Relaxed point defects in TiTa2C2 (C2/c)

Each is one defect in a periodic cell, named by the atoms that it adds and removes. Nearby atoms may have rearranged, and its site needn't be the most stable one. Unless it was free, the lattice is the bulk crystal's, which may come from another functional.

One interstitial N atom (C28NTa28Ti14), relaxed in PBEsol with the lattice free:
71
Lattice="-0.0006 -9.2969 -0.0044 8.875 0.0029 5.0493 -0.8988 -4.6438 10.0615" pbc="T T T"
C 0.424 -10.063 2.515
C 3.123 -8.519 2.497
C 3.082 -5.43 2.512
C 0.462 -3.882 2.5
Ta 1.339 -8.631 3.767
Ta 3.988 -6.989 3.769
Ti 1.34 -5.305 3.764
Ta 4.012 -3.952 3.793
Ta 1.305 -2.344 3.764
Ta 6.6 -2.338 3.821
Ti 4.013 -0.696 3.808
C 2.232 -10.069 5.02
C 4.86 -8.53 5.039
C -0.426 -5.415 5.015
C 4.901 -5.413 5.026
C 2.195 -3.882 5.037
C 7.528 -3.874 5.045
N 4.881 -2.323 5.035
C 7.566 -0.764 5.033
Ta 3.161 -2.308 6.248
Ta 0.44 -9.963 6.283
Ta 5.749 -9.991 6.271
Ti 3.092 -8.622 6.294
Ti 8.421 -8.638 6.3
Ta 0.444 -6.953 6.283
Ta 5.773 -6.954 6.296
Ta 3.095 -5.334 6.294
Ta 8.422 -5.312 6.298
Ti 0.443 -3.991 6.285
Ti 5.749 -3.95 6.261
Ta 8.456 -2.302 6.305
C 1.343 -8.526 7.534
C 4.009 -3.877 7.54
C 3.963 -10.065 7.556
C 6.679 -8.513 7.553
C 1.303 -5.418 7.551
C 6.637 -5.423 7.568
Ta -0.457 -11.637 8.794
Ta 4.861 -11.637 8.839
Ti 2.21 -9.952 8.802
Ti 7.533 -9.943 8.803
Ta -0.453 -8.626 8.794
Ta 4.878 -8.631 8.795
Ta 2.215 -6.99 8.793
Ta 7.551 -6.986 8.818
Ti -0.455 -5.302 8.796
Ti 4.879 -5.301 8.796
Ta 2.213 -3.98 8.799
Ta 7.532 -3.984 8.806
C 0.413 -13.175 10.062
C 0.448 -10.063 10.05
C 5.782 -10.063 10.062
C 3.08 -8.524 10.064
C 8.414 -8.524 10.076
C 3.117 -5.415 10.051
C 5.746 -3.875 10.08
Ta 1.311 -11.601 11.308
Ta 6.647 -11.597 11.333
Ta 3.984 -9.955 11.331
Ti 1.329 -8.644 11.323
Ti 6.652 -8.635 11.325
Ta 4.001 -6.95 11.287
Ta 1.331 -5.306 11.325
Ta 6.649 -5.309 11.331
Ti 3.983 -3.989 11.335
C 7.519 -10.061 12.593
C 4.899 -8.522 12.571
C 4.854 -5.412 12.591
C 7.56 -3.872 12.579
Ta 5.767 -13.252 13.832
Ti 5.77 -9.965 13.832
